Relaxed crystal structures

Ba2Pt4Ge5 (Cmcm), relaxed in r2SCAN:
{"group": "Cmcm", "cell": {"a": 11.363, "b": 7.27, "c": 11.513}, "sites": [["Ba", "8e", 0.2002, 0, 0], ["Pt", "8f", 0, 0.2905, 0.1213], ["Pt", "8g", 0.1358, 0.7205, 0.25], ["Ge", "4c", 0, 1.0044, 0.25], ["Ge", "8f", 0, 0.3569, 0.5836], ["Ge", "8g", 0.1735, 0.366, 0.25]]}

K3GeTe3 (C2/m), relaxed in r2SCAN:
{"group": "C2/m", "cell": {"a": 9.758, "b": 13.83, "c": 8.976, "beta": 117.14}, "sites": [["K", "4e", 0.25, 0.25, 0], ["K", "4h", 0, 0.1567, 0.5], ["K", "4i", 0.2959, 0, 0.3242], ["Ge", "4i", 0.3886, 0, 0.8564], ["Te", "4i", 0.131, 0, 0.8772], ["Te", "8j", 0.1, 0.3467, 0.3029]]}
